Relaxed surfaces of LaNi4Ga6 (P-6m2)

Miller indices refer to the conventional cell with roughly a = 7.0 Å, c = 4.0 Å. A slab's termination, or an adsorbate's site, needn't be the most stable one. Unless it was free, the lattice is the bulk crystal's, which may come from another functional.

A (20-21) slab (18 Ga, 3 La and 12 Ni atoms), relaxed in RPBE with the first 11 atoms held:
33
Lattice="7.071 0 0 3.5355 10.1647 0 0 0 22.1842" pbc="T T F"
Ga 7.071 3.093 10.347
Ni 7.071 5.697 10.264
Ga 3.535 0.255 10.74
Ga 5.655 7.809 10.833
Ga 8.487 7.809 10.833
La 0 0 11.078
Ga 2.134 4.955 11.247
Ga 4.937 4.955 11.247
Ni 2.239 2.398 11.268
Ni 4.832 2.398 11.268
Ni 3.535 6.988 11.92
Ga 3.535 10.147 7.921
Ni 7.071 2.478 8.008
Ga 5.652 4.524 8.292
Ga 8.49 4.524 8.292
Ga 7.071 7.339 8.325
La 3.535 6.913 8.698
Ga 2.172 1.717 8.778
Ga 4.899 1.717 8.778
Ni 5.713 9.38 8.855
Ni 8.428 9.38 8.855
Ni 3.535 3.763 9.433
Ni 7.071 8.932 12.723
Ga 2.213 0.868 13.317
Ga 4.858 0.868 13.317
La 7.071 3.297 13.44
Ga 3.535 3.409 13.401
Ga 7.071 6.452 13.418
Ni 2.285 5.566 13.579
Ni 4.786 5.566 13.579
Ga 4.939 8.11 13.647
Ga 9.203 8.11 13.647
Ni 3.535 10.129 13.858

A (20-21) slab (18 Ga, 3 La and 12 Ni atoms), relaxed in RPBE with the first 17 atoms held:
33
Lattice="7.071 0 0 3.5355 10.1647 0 0 0 22.1842" pbc="T T F"
Ga 3.535 10.147 6.671
Ni 7.071 2.478 6.758
Ga 5.652 4.524 7.042
Ga 8.49 4.524 7.042
Ga 7.071 7.339 7.075
La 3.535 6.913 7.448
Ga 2.172 1.717 7.528
Ga 4.899 1.717 7.528
Ni 5.713 9.38 7.605
Ni 8.428 9.38 7.605
Ni 3.535 3.763 8.183
Ni 7.071 5.697 9.014
Ga 7.071 3.093 9.097
Ga 3.535 0.255 9.49
Ga 5.655 7.809 9.583
Ga 8.487 7.809 9.583
La 0 0 9.828
Ga 2.105 4.891 9.909
Ga 4.966 4.891 9.909
Ni 2.236 2.402 10.034
Ni 4.835 2.402 10.034
Ni 3.535 6.933 10.475
Ni 7.071 8.922 11.466
Ga 2.213 0.851 12.074
Ga 4.858 0.851 12.074
Ga 3.535 3.402 12.121
Ga 7.071 6.432 12.103
La 7.071 3.282 12.193
Ni 2.288 5.55 12.225
Ni 4.783 5.55 12.225
Ga 4.908 8.063 12.33
Ga 9.234 8.063 12.33
Ni 3.535 10.099 12.592

A (20-21) slab (18 Ga, 3 La and 12 Ni atoms), relaxed in RPBE with the first 17 atoms held:
33
Lattice="7.071 0 0 3.5355 10.1647 0 0 0 22.1842" pbc="T T F"
Ni 3.535 10.129 7.077
Ga 4.939 8.11 7.287
Ga 9.203 8.11 7.287
Ni 2.285 5.566 7.356
Ni 4.786 5.566 7.356
La 7.071 3.297 7.494
Ga 3.535 3.409 7.534
Ga 7.071 6.452 7.516
Ga 2.213 0.868 7.617
Ga 4.858 0.868 7.617
Ni 7.071 8.932 8.211
Ni 3.535 6.988 9.014
Ni 2.239 2.398 9.666
Ni 4.832 2.398 9.666
Ga 2.134 4.955 9.687
Ga 4.937 4.955 9.687
La 0 0 9.856
Ga 5.695 7.771 10.049
Ga 8.447 7.771 10.049
Ga 3.535 0.268 10.174
Ga 7.071 3.135 10.535
Ni 7.071 5.735 10.597
Ni 3.535 3.767 11.5
Ni 5.714 9.372 12.045
Ni 8.428 9.372 12.045
Ga 2.172 1.717 12.146
Ga 4.899 1.717 12.146
La 3.535 6.931 12.199
Ga 5.658 4.546 12.621
Ga 8.484 4.546 12.621
Ga 7.071 7.326 12.596
Ni 7.071 2.496 12.878
Ga 3.535 10.159 12.995

A (20-21) slab with H added as an adsorbate (18 Ga, 1 H, 3 La and 12 Ni atoms), relaxed in RPBE with the first 17 atoms held:
34
Lattice="7.071 0 0 3.5355 10.1647 0 0 0 22.1842" pbc="T T F"
Ga 3.535 10.147 6.671
Ni 7.071 2.478 6.758
Ga 5.652 4.524 7.042
Ga 8.49 4.524 7.042
Ga 7.071 7.339 7.075
La 3.535 6.913 7.448
Ga 2.172 1.717 7.528
Ga 4.899 1.717 7.528
Ni 5.713 9.38 7.605
Ni 8.428 9.38 7.605
Ni 3.535 3.763 8.183
Ni 7.071 5.697 9.014
Ga 7.071 3.093 9.097
Ga 3.535 0.255 9.49
Ga 5.655 7.809 9.583
Ga 8.487 7.809 9.583
La 0 0 9.828
Ga 2.106 4.89 9.865
Ga 4.959 4.905 9.92
Ni 2.226 2.383 10.008
Ni 4.837 2.416 10.061
Ni 3.556 6.896 10.511
Ni 7.043 8.919 11.469
Ga 7.072 6.424 11.941
Ga 2.196 0.839 12.091
Ga 4.844 0.826 12.082
Ga 3.462 3.385 12.051
La 7.041 3.278 12.23
Ni 2.261 5.534 12.176
Ni 4.807 5.479 12.316
Ga 4.89 8.021 12.335
Ga 9.22 8.053 12.323
Ni 3.529 10.07 12.598
H 5.462 4.698 13.476

A (20-21) slab with H added as an adsorbate (18 Ga, 1 H, 3 La and 12 Ni atoms), relaxed in RPBE with the first 17 atoms held:
34
Lattice="7.071 0 0 3.5355 10.1647 0 0 0 22.1842" pbc="T T F"
Ni 3.535 10.129 7.077
Ga 4.939 8.11 7.287
Ga 9.203 8.11 7.287
Ni 2.285 5.566 7.356
Ni 4.786 5.566 7.356
La 7.071 3.297 7.494
Ga 3.535 3.409 7.534
Ga 7.071 6.452 7.516
Ga 2.213 0.868 7.617
Ga 4.858 0.868 7.617
Ni 7.071 8.932 8.211
Ni 3.535 6.988 9.014
Ni 2.239 2.398 9.666
Ni 4.832 2.398 9.666
Ga 2.134 4.955 9.687
Ga 4.937 4.955 9.687
La 0 0 9.856
Ga 5.695 7.757 10.041
Ga 8.446 7.756 10.04
Ga 3.535 0.262 10.155
Ga 7.072 3.115 10.572
Ni 7.071 5.723 10.596
Ni 3.536 3.768 11.499
Ni 5.718 9.378 12.038
Ni 8.423 9.378 12.036
Ga 2.155 1.719 12.088
Ga 4.918 1.72 12.088
La 3.535 6.935 12.198
Ga 5.663 4.521 12.637
Ga 8.478 4.521 12.632
Ga 7.071 7.329 12.575
Ni 7.071 2.46 12.996
Ga 3.535 10.157 13.051
H 7.093 1.389 14.224

A (20-21) slab with H added as an adsorbate (18 Ga, 1 H, 3 La and 12 Ni atoms), relaxed in RPBE with the first 17 atoms held:
34
Lattice="7.071 0 0 3.5355 10.1647 0 0 0 22.1842" pbc="T T F"
Ga 3.535 10.147 6.671
Ni 7.071 2.478 6.758
Ga 5.652 4.524 7.042
Ga 8.49 4.524 7.042
Ga 7.071 7.339 7.075
La 3.535 6.913 7.448
Ga 2.172 1.717 7.528
Ga 4.899 1.717 7.528
Ni 5.713 9.38 7.605
Ni 8.428 9.38 7.605
Ni 3.535 3.763 8.183
Ni 7.071 5.697 9.014
Ga 7.071 3.093 9.097
Ga 3.535 0.255 9.49
Ga 5.655 7.809 9.583
Ga 8.487 7.809 9.583
La 0 0 9.828
Ga 2.1 4.91 9.93
Ga 4.971 4.91 9.93
Ni 2.229 2.402 10.028
Ni 4.842 2.402 10.028
Ni 3.535 6.926 10.458
Ni 7.071 8.91 11.452
Ga 3.535 3.37 12.03
Ga 2.211 0.828 12.084
Ga 4.86 0.828 12.084
Ga 7.071 6.393 12.101
La 7.071 3.252 12.18
Ni 2.296 5.532 12.311
Ni 4.775 5.532 12.311
Ga 4.917 8.055 12.309
Ga 9.225 8.055 12.309
Ni 3.535 10.069 12.584
H 3.535 5.72 13.352

A (20-21) slab with H added as an adsorbate (18 Ga, 1 H, 3 La and 12 Ni atoms), relaxed in RPBE with the first 17 atoms held:
34
Lattice="7.071 0 0 3.5355 10.1647 0 0 0 22.1842" pbc="T T F"
Ni 3.535 10.129 7.077
Ga 4.939 8.11 7.287
Ga 9.203 8.11 7.287
Ni 2.285 5.566 7.356
Ni 4.786 5.566 7.356
La 7.071 3.297 7.494
Ga 3.535 3.409 7.534
Ga 7.071 6.452 7.516
Ga 2.213 0.868 7.617
Ga 4.858 0.868 7.617
Ni 7.071 8.932 8.211
Ni 3.535 6.988 9.014
Ni 2.239 2.398 9.666
Ni 4.832 2.398 9.666
Ga 2.134 4.955 9.687
Ga 4.937 4.955 9.687
La 0 0 9.856
Ga 5.712 7.727 10.059
Ga 8.431 7.732 10.052
Ga 3.552 0.272 10.175
Ga 7.088 3.117 10.555
Ni 7.075 5.678 10.86
Ni 3.495 3.734 11.494
Ni 5.698 9.377 12.026
Ni 8.447 9.395 12.04
Ga 2.16 1.694 12.112
Ga 4.952 1.731 12.127
La 3.516 6.968 12.203
Ga 5.572 4.5 12.557
Ga 7.085 7.425 12.642
Ga 8.556 4.553 12.722
Ga 7.076 0.048 13.004
Ni 7.104 2.568 12.974
H 7.632 3.601 14.068

A (20-21) slab (24 Ga, 4 La and 16 Ni atoms), relaxed in r2SCAN with the first 22 atoms held:
44
Lattice="6.9179 0 0 3.459 9.9647 0 0 0 24.4504" pbc="T T F"
Ga 3.459 9.935 6.68
Ni 6.918 2.402 6.751
Ga 5.562 4.422 7.07
Ga 8.274 4.422 7.07
Ga 6.918 7.167 7.084
La 3.459 6.756 7.374
Ga 2.117 1.666 7.533
Ga 4.801 1.666 7.533
Ni 5.61 9.178 7.575
Ni 8.226 9.178 7.575
Ni 3.459 3.67 8.139
Ga 6.918 3.039 9.033
Ni 6.918 5.606 8.997
Ga 3.459 0.25 9.429
Ga 5.545 7.65 9.527
Ga 8.29 7.65 9.527
La 0 0 9.762
Ni 2.198 2.354 9.944
Ni 4.72 2.354 9.944
Ga 2.089 4.857 9.928
Ga 4.829 4.857 9.928
Ni 3.459 6.848 10.593
Ga 6.918 6.199 11.446
Ni 6.918 8.754 11.361
Ga 3.459 3.436 11.842
Ga 2.132 0.83 11.904
Ga 4.786 0.83 11.904
La 6.918 3.17 12.184
Ga 4.852 7.966 12.268
Ga 8.984 7.966 12.268
Ni 2.207 5.512 12.352
Ni 4.711 5.512 12.352
Ni 3.459 9.96 12.784
Ni 3.459 1.976 13.757
Ga 2.179 4.014 14.398
Ga 4.739 4.014 14.398
Ga 3.459 6.5 14.361
Ga 6.918 9.51 14.351
La 6.918 6.412 14.536
Ni 4.673 8.632 14.522
Ni 9.163 8.632 14.522
Ga 1.332 1.107 14.568
Ga 5.586 1.107 14.568
Ni 6.918 3.089 14.87

A (20-21) slab (24 Ga, 4 La and 16 Ni atoms), relaxed in r2SCAN with the first 22 atoms held:
44
Lattice="6.9179 0 0 3.459 9.9647 0 0 0 24.4504" pbc="T T F"
Ni 6.918 3.128 7.08
Ga 1.338 1.149 7.345
Ga 5.58 1.149 7.345
La 6.918 6.434 7.43
Ni 4.67 8.67 7.372
Ni 9.166 8.67 7.372
Ga 2.177 4.035 7.578
Ga 4.741 4.035 7.578
Ga 3.459 6.526 7.591
Ga 6.918 9.541 7.581
Ni 3.459 1.995 8.198
Ni 6.918 0.046 9.114
Ni 2.198 5.535 9.612
Ni 4.72 5.535 9.612
Ga 4.829 8.039 9.629
Ga 9.007 8.039 9.629
La 6.918 3.181 9.795
Ga 2.086 0.866 10.029
Ga 4.831 0.866 10.029
Ga 3.459 3.431 10.127
Ga 6.918 6.221 10.524
Ni 6.918 8.764 10.593
Ni 3.459 6.858 11.368
Ni 2.203 2.386 11.991
Ni 4.715 2.386 11.991
Ga 2.099 4.865 12.06
Ga 4.819 4.865 12.06
La 0 0 12.169
Ga 5.538 7.647 12.433
Ga 8.298 7.647 12.433
Ga 3.459 0.27 12.504
Ga 6.918 3.075 12.846
Ni 6.918 5.624 12.955
Ni 3.459 3.67 13.829
Ga 2.115 1.671 14.396
Ga 4.802 1.671 14.396
Ni 5.613 9.188 14.364
Ni 8.222 9.188 14.364
La 3.459 6.763 14.593
Ga 5.565 4.423 14.873
Ga 8.271 4.423 14.873
Ga 6.918 7.181 14.874
Ni 6.918 2.409 15.145
Ga 3.459 9.943 15.251

A (20-21) slab with C added as an adsorbate (1 C, 24 Ga, 4 La and 16 Ni atoms), relaxed in r2SCAN with the first 22 atoms held:
45
Lattice="6.9179 0 0 3.459 9.9647 0 0 0 24.4504" pbc="T T F"
Ga 3.459 9.935 6.68
Ni 6.918 2.402 6.751
Ga 5.562 4.422 7.07
Ga 8.274 4.422 7.07
Ga 6.918 7.167 7.084
La 3.459 6.756 7.374
Ga 2.117 1.666 7.533
Ga 4.801 1.666 7.533
Ni 5.61 9.178 7.575
Ni 8.226 9.178 7.575
Ni 3.459 3.67 8.139
Ga 6.918 3.039 9.033
Ni 6.918 5.606 8.997
Ga 3.459 0.25 9.429
Ga 5.545 7.65 9.527
Ga 8.29 7.65 9.527
La 0 0 9.762
Ni 2.198 2.354 9.944
Ni 4.72 2.354 9.944
Ga 2.089 4.857 9.928
Ga 4.829 4.857 9.928
Ni 3.459 6.848 10.593
Ni 6.918 8.765 11.34
Ga 6.918 6.207 11.453
Ga 3.459 3.427 11.849
Ga 2.107 0.83 11.914
Ga 4.811 0.83 11.914
La 6.918 3.166 12.211
Ni 2.213 5.515 12.332
Ni 4.705 5.515 12.332
Ga 4.864 7.988 12.284
Ga 8.972 7.988 12.284
Ni 6.918 0.01 12.855
Ni 3.459 1.942 13.74
Ga 6.918 9.457 14.247
Ga 3.459 6.483 14.342
Ga 2.193 4.032 14.403
Ga 4.725 4.032 14.403
La 6.918 6.383 14.558
Ni 4.713 8.543 14.597
Ni 9.123 8.543 14.597
Ga 1.434 1.281 14.751
Ga 5.484 1.281 14.751
C 3.459 9.843 14.81
Ni 6.918 3.225 14.93

A (20-21) slab with C added as an adsorbate (1 C, 24 Ga, 4 La and 16 Ni atoms), relaxed in r2SCAN with the first 22 atoms held:
45
Lattice="6.9179 0 0 3.459 9.9647 0 0 0 24.4504" pbc="T T F"
Ga 3.459 9.935 6.68
Ni 6.918 2.402 6.751
Ga 5.562 4.422 7.07
Ga 8.274 4.422 7.07
Ga 6.918 7.167 7.084
La 3.459 6.756 7.374
Ga 2.117 1.666 7.533
Ga 4.801 1.666 7.533
Ni 5.61 9.178 7.575
Ni 8.226 9.178 7.575
Ni 3.459 3.67 8.139
Ga 6.918 3.039 9.033
Ni 6.918 5.606 8.997
Ga 3.459 0.25 9.429
Ga 5.545 7.65 9.527
Ga 8.29 7.65 9.527
La 0 0 9.762
Ni 2.198 2.354 9.944
Ni 4.72 2.354 9.944
Ga 2.089 4.857 9.928
Ga 4.829 4.857 9.928
Ni 3.459 6.848 10.593
Ga 6.905 6.224 11.453
Ni 6.89 8.776 11.464
Ga 2.077 0.874 11.891
Ga 4.768 0.859 11.909
Ga 3.459 3.381 11.897
La 6.883 3.213 12.151
Ga 9.017 7.91 12.22
Ni 2.202 5.449 12.32
Ni 4.718 5.495 12.322
Ga 4.789 7.986 12.342
Ni 6.885 0.112 12.727
Ni 3.45 1.802 13.8
Ni 8.31 9.328 14.005
Ga 3.492 6.249 14.327
Ga 2.175 3.918 14.384
Ga 4.711 3.975 14.423
La 6.959 6.434 14.532
C 9.114 7.784 14.537
Ga 6.096 9.411 14.451
Ga 1.177 1.343 14.632
Ni 3.813 8.666 14.619
Ga 5.58 1.374 14.807
Ni 6.887 3.303 14.99

A (20-21) slab with O added as an adsorbate (24 Ga, 4 La, 16 Ni and 1 O atoms), relaxed in r2SCAN with the first 22 atoms held:
45
Lattice="6.9179 0 0 3.459 9.9647 0 0 0 24.4504" pbc="T T F"
Ga 3.459 9.935 6.68
Ni 6.918 2.402 6.751
Ga 5.562 4.422 7.07
Ga 8.274 4.422 7.07
Ga 6.918 7.167 7.084
La 3.459 6.756 7.374
Ga 2.117 1.666 7.533
Ga 4.801 1.666 7.533
Ni 5.61 9.178 7.575
Ni 8.226 9.178 7.575
Ni 3.459 3.67 8.139
Ga 6.918 3.039 9.033
Ni 6.918 5.606 8.997
Ga 3.459 0.25 9.429
Ga 5.545 7.65 9.527
Ga 8.29 7.65 9.527
La 0 0 9.762
Ni 2.198 2.354 9.944
Ni 4.72 2.354 9.944
Ga 2.089 4.857 9.928
Ga 4.829 4.857 9.928
Ni 3.459 6.848 10.593
Ni 6.907 8.78 11.37
Ga 6.904 6.226 11.496
Ga 3.429 3.445 11.798
Ga 4.808 0.836 11.914
Ga 2.146 0.865 11.92
La 6.923 3.181 12.17
Ni 2.186 5.524 12.328
Ga 4.85 7.971 12.266
Ga 8.98 7.991 12.251
Ni 4.722 5.505 12.399
Ni 0.026 0.014 12.782
Ni 3.551 2.029 13.747
Ga 2.196 4.018 14.325
Ga 3.401 6.585 14.287
Ga 4.689 4.056 14.435
Ga 6.917 9.556 14.351
Ga 1.374 1.21 14.538
Ni 4.674 8.696 14.517
Ni 9.16 8.71 14.512
Ga 5.653 1.167 14.57
La 6.867 6.372 14.7
Ni 7.018 3.139 15.091
O 6.01 4.582 15.714

A (20-21) slab with O added as an adsorbate (24 Ga, 4 La, 16 Ni and 1 O atoms), relaxed in r2SCAN with the first 22 atoms held:
45
Lattice="6.9179 0 0 3.459 9.9647 0 0 0 24.4504" pbc="T T F"
Ni 6.918 3.128 7.08
Ga 1.338 1.149 7.345
Ga 5.58 1.149 7.345
La 6.918 6.434 7.43
Ni 4.67 8.67 7.372
Ni 9.166 8.67 7.372
Ga 2.177 4.035 7.578
Ga 4.741 4.035 7.578
Ga 3.459 6.526 7.591
Ga 6.918 9.541 7.581
Ni 3.459 1.995 8.198
Ni 6.918 0.046 9.114
Ni 2.198 5.535 9.612
Ni 4.72 5.535 9.612
Ga 4.829 8.039 9.629
Ga 9.007 8.039 9.629
La 6.918 3.181 9.795
Ga 2.086 0.866 10.029
Ga 4.831 0.866 10.029
Ga 3.459 3.431 10.127
Ga 6.918 6.221 10.524
Ni 6.918 8.764 10.593
Ni 3.468 6.865 11.354
Ni 2.207 2.385 11.987
Ni 4.715 2.391 11.976
Ga 2.151 4.865 12.035
Ga 4.859 4.901 12.102
La 10.374 9.963 12.17
Ga 8.31 7.66 12.419
Ga 3.458 0.281 12.484
Ga 5.536 7.631 12.465
Ga 6.908 3.065 12.821
Ni 7.004 5.625 12.974
Ni 3.477 3.678 13.8
Ni 5.561 9.273 14.317
Ga 4.762 1.646 14.415
Ga 2.098 1.719 14.4
Ni 8.131 9.164 14.379
Ga 8.272 4.379 14.795
La 3.441 6.754 14.75
Ga 5.51 4.358 14.933
Ga 6.796 7.225 14.98
Ni 6.877 2.419 15.139
Ga 10.294 9.956 15.221
O 5.398 6.109 15.742

A (20-21) slab with O2H added as an adsorbate (24 Ga, 1 H, 4 La, 16 Ni and 2 O atoms), relaxed in r2SCAN with the first 22 atoms held:
47
Lattice="6.9179 0 0 3.459 9.9647 0 0 0 24.4504" pbc="T T F"
Ni 6.918 3.128 7.08
Ga 1.338 1.149 7.345
Ga 5.58 1.149 7.345
La 6.918 6.434 7.43
Ni 4.67 8.67 7.372
Ni 9.166 8.67 7.372
Ga 2.177 4.035 7.578
Ga 4.741 4.035 7.578
Ga 3.459 6.526 7.591
Ga 6.918 9.541 7.581
Ni 3.459 1.995 8.198
Ni 6.918 0.046 9.114
Ni 2.198 5.535 9.612
Ni 4.72 5.535 9.612
Ga 4.829 8.039 9.629
Ga 9.007 8.039 9.629
La 6.918 3.181 9.795
Ga 2.086 0.866 10.029
Ga 4.831 0.866 10.029
Ga 3.459 3.431 10.127
Ga 6.918 6.221 10.524
Ni 6.918 8.764 10.593
Ni 3.458 6.849 11.352
Ni 2.189 2.416 11.992
Ni 4.731 2.415 11.989
Ga 2.107 4.889 12.072
Ga 4.805 4.886 12.067
La 6.917 0.007 12.194
Ga 3.457 0.334 12.437
Ga 5.498 7.625 12.437
Ga 8.334 7.629 12.435
Ga 6.92 3.086 12.854
Ni 6.911 5.631 12.96
Ni 3.459 3.701 13.827
Ni 5.625 9.255 14.261
Ni 8.196 9.265 14.256
Ga 2.137 1.714 14.411
Ga 4.805 1.721 14.405
Ga 5.553 4.44 14.847
Ga 6.926 7.266 14.796
Ga 8.28 4.448 14.851
La 3.45 6.886 14.91
Ga 6.922 0.018 15.249
Ni 6.929 2.444 15.174
O 3.183 8.534 16.638
H 5.121 8.337 16.87
O 4.364 7.772 17.128

A (20-21) slab with O2H added as an adsorbate (24 Ga, 1 H, 4 La, 16 Ni and 2 O atoms), relaxed in r2SCAN with the first 22 atoms held:
47
Lattice="6.9179 0 0 3.459 9.9647 0 0 0 24.4504" pbc="T T F"
Ga 3.459 9.935 6.68
Ni 6.918 2.402 6.751
Ga 5.562 4.422 7.07
Ga 8.274 4.422 7.07
Ga 6.918 7.167 7.084
La 3.459 6.756 7.374
Ga 2.117 1.666 7.533
Ga 4.801 1.666 7.533
Ni 5.61 9.178 7.575
Ni 8.226 9.178 7.575
Ni 3.459 3.67 8.139
Ga 6.918 3.039 9.033
Ni 6.918 5.606 8.997
Ga 3.459 0.25 9.429
Ga 5.545 7.65 9.527
Ga 8.29 7.65 9.527
La 0 0 9.762
Ni 2.198 2.354 9.944
Ni 4.72 2.354 9.944
Ga 2.089 4.857 9.928
Ga 4.829 4.857 9.928
Ni 3.459 6.848 10.593
Ni 6.91 8.767 11.362
Ga 6.887 6.234 11.55
Ga 3.462 3.421 11.843
Ga 4.825 0.841 11.873
Ga 2.097 0.861 11.881
La 6.874 3.21 12.187
Ni 2.165 5.489 12.324
Ga 4.838 7.974 12.306
Ga 8.993 7.971 12.25
Ni 4.69 5.536 12.411
Ni 3.48 9.903 12.875
Ni 3.482 1.921 13.738
Ga 6.942 9.439 13.909
Ga 3.342 6.283 14.31
Ga 2.144 3.868 14.361
Ga 4.71 3.956 14.433
Ga 1.356 1.098 14.566
Ga 5.587 1.063 14.565
Ni 4.71 8.631 14.615
Ni 9.166 8.625 14.572
Ni 6.879 3.028 14.909
La 6.935 6.436 14.943
O 9.028 7.025 15.573
O 5.235 7.541 16.122
H 4.479 7.423 16.706

A (20-21) slab with O2H added as an adsorbate (24 Ga, 1 H, 4 La, 16 Ni and 2 O atoms), relaxed in r2SCAN with the first 22 atoms held:
47
Lattice="6.9179 0 0 3.459 9.9647 0 0 0 24.4504" pbc="T T F"
Ga 3.459 9.935 6.68
Ni 6.918 2.402 6.751
Ga 5.562 4.422 7.07
Ga 8.274 4.422 7.07
Ga 6.918 7.167 7.084
La 3.459 6.756 7.374
Ga 2.117 1.666 7.533
Ga 4.801 1.666 7.533
Ni 5.61 9.178 7.575
Ni 8.226 9.178 7.575
Ni 3.459 3.67 8.139
Ga 6.918 3.039 9.033
Ni 6.918 5.606 8.997
Ga 3.459 0.25 9.429
Ga 5.545 7.65 9.527
Ga 8.29 7.65 9.527
La 0 0 9.762
Ni 2.198 2.354 9.944
Ni 4.72 2.354 9.944
Ga 2.089 4.857 9.928
Ga 4.829 4.857 9.928
Ni 3.459 6.848 10.593
Ni 6.92 8.773 11.355
Ga 6.916 6.224 11.53
Ga 3.458 3.434 11.832
Ga 2.119 0.842 11.893
Ga 4.794 0.849 11.893
La 6.922 3.19 12.188
Ni 2.208 5.513 12.339
Ga 4.857 7.963 12.262
Ga 8.977 7.961 12.267
Ni 4.713 5.513 12.36
Ni 6.913 -0.001 12.782
Ni 3.443 1.962 13.747
Ga 6.917 9.446 14.129
Ga 3.439 6.481 14.332
Ga 2.184 4.003 14.367
Ga 4.738 3.976 14.366
Ni 4.66 8.613 14.507
Ni 9.176 8.631 14.511
Ga 1.343 1.075 14.567
Ga 5.556 1.097 14.559
Ni 6.928 3.035 14.86
La 6.887 6.375 14.947
O 6.388 5.575 16.954
O 6.455 7.003 17.305
H 5.535 7.195 17.536

A (20-21) slab with H added as an adsorbate (24 Ga, 1 H, 4 La and 16 Ni atoms), relaxed in r2SCAN with the first 22 atoms held:
45
Lattice="6.9179 0 0 3.459 9.9647 0 0 0 24.4504" pbc="T T F"
Ga 3.459 9.935 6.68
Ni 6.918 2.402 6.751
Ga 5.562 4.422 7.07
Ga 8.274 4.422 7.07
Ga 6.918 7.167 7.084
La 3.459 6.756 7.374
Ga 2.117 1.666 7.533
Ga 4.801 1.666 7.533
Ni 5.61 9.178 7.575
Ni 8.226 9.178 7.575
Ni 3.459 3.67 8.139
Ga 6.918 3.039 9.033
Ni 6.918 5.606 8.997
Ga 3.459 0.25 9.429
Ga 5.545 7.65 9.527
Ga 8.29 7.65 9.527
La 0 0 9.762
Ni 2.198 2.354 9.944
Ni 4.72 2.354 9.944
Ga 2.089 4.857 9.928
Ga 4.829 4.857 9.928
Ni 3.459 6.848 10.593
Ni 6.908 8.756 11.367
Ga 6.898 6.203 11.467
Ga 3.459 3.438 11.845
Ga 2.132 0.839 11.897
Ga 4.811 0.823 11.905
La 6.909 3.172 12.187
Ga 8.983 7.965 12.238
Ni 2.181 5.498 12.334
Ga 4.843 7.973 12.289
Ni 4.697 5.524 12.376
Ni 3.49 9.923 12.825
Ni 3.456 1.973 13.754
Ga 6.916 9.502 14.216
Ga 3.391 6.481 14.314
Ga 2.159 3.995 14.413
Ga 4.724 4.005 14.401
Ni 9.131 8.599 14.493
Ga 1.332 1.084 14.57
Ga 5.58 1.079 14.578
La 6.886 6.419 14.603
Ni 4.688 8.579 14.619
Ni 6.9 3.063 14.876
H 5.304 7.846 15.799

A (20-21) slab with H added as an adsorbate (24 Ga, 1 H, 4 La and 16 Ni atoms), relaxed in r2SCAN with the first 22 atoms held:
45
Lattice="6.9179 0 0 3.459 9.9647 0 0 0 24.4504" pbc="T T F"
Ni 6.918 3.128 7.08
Ga 1.338 1.149 7.345
Ga 5.58 1.149 7.345
La 6.918 6.434 7.43
Ni 4.67 8.67 7.372
Ni 9.166 8.67 7.372
Ga 2.177 4.035 7.578
Ga 4.741 4.035 7.578
Ga 3.459 6.526 7.591
Ga 6.918 9.541 7.581
Ni 3.459 1.995 8.198
Ni 6.918 0.046 9.114
Ni 2.198 5.535 9.612
Ni 4.72 5.535 9.612
Ga 4.829 8.039 9.629
Ga 9.007 8.039 9.629
La 6.918 3.181 9.795
Ga 2.086 0.866 10.029
Ga 4.831 0.866 10.029
Ga 3.459 3.431 10.127
Ga 6.918 6.221 10.524
Ni 6.918 8.764 10.593
Ni 3.459 6.859 11.372
Ni 2.206 2.399 11.97
Ni 4.712 2.399 11.97
Ga 2.092 4.875 12.06
Ga 4.826 4.875 12.06
La 6.918 0.007 12.209
Ga 5.538 7.649 12.428
Ga 8.298 7.649 12.428
Ga 3.459 0.273 12.481
Ga 6.918 3.073 12.871
Ni 6.918 5.634 12.975
Ni 3.459 3.681 13.821
Ga 2.105 1.692 14.344
Ga 4.813 1.692 14.344
Ni 5.612 9.222 14.36
Ni 8.224 9.222 14.36
La 3.459 6.783 14.597
Ga 5.569 4.406 14.877
Ga 8.267 4.406 14.877
Ga 6.918 7.225 14.852
Ni 6.918 2.394 15.244
Ga 0 0.001 15.331
H 6.918 1.365 16.481

A (20-21) slab with H added as an adsorbate (24 Ga, 1 H, 4 La and 16 Ni atoms), relaxed in r2SCAN with the first 22 atoms held:
45
Lattice="6.9179 0 0 3.459 9.9647 0 0 0 24.4504" pbc="T T F"
Ga 3.459 9.935 6.68
Ni 6.918 2.402 6.751
Ga 5.562 4.422 7.07
Ga 8.274 4.422 7.07
Ga 6.918 7.167 7.084
La 3.459 6.756 7.374
Ga 2.117 1.666 7.533
Ga 4.801 1.666 7.533
Ni 5.61 9.178 7.575
Ni 8.226 9.178 7.575
Ni 3.459 3.67 8.139
Ga 6.918 3.039 9.033
Ni 6.918 5.606 8.997
Ga 3.459 0.25 9.429
Ga 5.545 7.65 9.527
Ga 8.29 7.65 9.527
La 0 0 9.762
Ni 2.198 2.354 9.944
Ni 4.72 2.354 9.944
Ga 2.089 4.857 9.928
Ga 4.829 4.857 9.928
Ni 3.459 6.848 10.593
Ni 6.918 8.746 11.344
Ga 6.918 6.2 11.446
Ga 3.459 3.436 11.837
Ga 2.133 0.824 11.892
Ga 4.785 0.824 11.892
La 6.918 3.158 12.188
Ni 2.202 5.504 12.349
Ni 4.716 5.504 12.349
Ga 4.865 7.969 12.309
Ga 8.971 7.969 12.309
Ni 3.459 9.949 12.755
Ni 3.459 1.964 13.734
Ga 3.459 6.472 14.307
Ga 6.918 9.481 14.342
Ga 2.177 3.996 14.404
Ga 4.741 3.996 14.404
La 6.918 6.4 14.535
Ga 1.341 1.091 14.551
Ga 5.577 1.091 14.551
Ni 4.67 8.616 14.618
Ni 9.166 8.616 14.618
Ni 6.918 3.056 14.857
H 3.459 8.821 15.66
